Relaxed structures: Sc3Co2Al4

In Sc3Co2Al4, the spins of the Co atoms were started parallel, alternating in sign from one plane of Co to the next, or absent. Indices refer to the conventional cell of the ordered crystal (P-6). The atoms, the lattice and the sizes of the moments relaxed in each state.

Sc3Co2Al4 (P-6), spins ferromagnetic, relaxed in PBEsol (GPAW):
{"group": "P-6", "cell": {"a": 7.234, "c": 3.203}, "sites": [["Al", "1f", "2/3", "1/3", 0.5], ["Al", "3k", 0.259, 0.0052, 0.5], ["Co", "1a", 0, 0, 0], ["Co", "1d", "1/3", "2/3", 0.5], ["Sc", "3j", 0.0361, 0.6214, 0]]}

Sc3Co2Al4 (P-6), spins ferromagnetic, relaxed in MS0 (VASP):
{"group": "P-6", "cell": {"a": 7.251, "c": 3.284}, "sites": [["Al", "1f", "2/3", "1/3", 0.5], ["Al", "3k", 0.2557, 0.0054, 0.5], ["Co", "1a", 0, 0, 0], ["Co", "1d", "1/3", "2/3", 0.5], ["Sc", "3j", 0.033, 0.619, 0]]}

Sc3Co2Al4 (P-6), spins alternating (0001) planes, relaxed in r2SCAN (VASP):
{"group": "P-6", "cell": {"a": 7.27, "c": 3.239}, "sites": [["Al", "1d", "1/3", "2/3", 0.5], ["Al", "3k", 0.0051, 0.2568, 0.5], ["Co", "1a", 0, 0, 0], ["Co", "1f", "2/3", "1/3", 0.5], ["Sc", "3j", 0.4136, 0.3808, 0]]}

Sc3Co2Al4 (P-6), spins alternating (0001) planes, relaxed in PBEsol (GPAW):
{"group": "P-6", "cell": {"a": 7.234, "c": 3.203}, "sites": [["Al", "1f", "2/3", "1/3", 0.5], ["Al", "3k", 0.259, 0.0052, 0.5], ["Co", "1a", 0, 0, 0], ["Co", "1d", "1/3", "2/3", 0.5], ["Sc", "3j", 0.0361, 0.6214, 0]]}

Sc3Co2Al4 (P-6), spins alternating (0001) planes, relaxed in MS0 (VASP):
{"group": "P-6", "cell": {"a": 7.26, "c": 3.279}, "sites": [["Al", "1f", "2/3", "1/3", 0.5], ["Al", "3k", 0.2562, 0.2506, 0.5], ["Co", "1a", 0, 0, 0], ["Co", "1d", "1/3", "2/3", 0.5], ["Sc", "3j", 0.0326, 0.4138, 0]]}

Sc3Co2Al4 (P-6), no spin, relaxed in r2SCAN (VASP):
{"group": "P-6", "cell": {"a": 7.292, "c": 3.195}, "sites": [["Al", "1f", "2/3", "1/3", 0.5], ["Al", "3k", 0.2582, 0.0067, 0.5], ["Co", "1a", 0, 0, 0], ["Co", "1d", "1/3", "2/3", 0.5], ["Sc", "3j", 0.0355, 0.6214, 0]]}

Sc3Co2Al4 (P-6), no spin, relaxed in PBEsol (GPAW):
{"group": "P-6", "cell": {"a": 7.207, "c": 3.228}, "sites": [["Al", "1f", "2/3", "1/3", 0.5], ["Al", "3k", 0.2569, 0.0047, 0.5], ["Co", "1a", 0, 0, 0], ["Co", "1d", "1/3", "2/3", 0.5], ["Sc", "3j", 0.0358, 0.6203, 0]]}

Sc3Co2Al4 (P-6), no spin, relaxed in r2SCAN-L (VASP):
{"group": "P-6", "cell": {"a": 7.226, "c": 3.235}, "sites": [["Al", "1f", "2/3", "1/3", 0.5], ["Al", "3k", 0.2577, 0.0054, 0.5], ["Co", "1a", 0, 0, 0], ["Co", "1d", "1/3", "2/3", 0.5], ["Sc", "3j", 0.0337, 0.6204, 0]]}

Sc3Co2Al4 (P-6), no spin, relaxed in MS0 (VASP):
{"group": "P-6", "cell": {"a": 7.358, "c": 3.149}, "sites": [["Al", "1f", "2/3", "1/3", 0.5], ["Al", "3k", 0.2616, 0.0089, 0.5], ["Co", "1a", 0, 0, 0], ["Co", "1d", "1/3", "2/3", 0.5], ["Sc", "3j", 0.0353, 0.6245, 0]]}
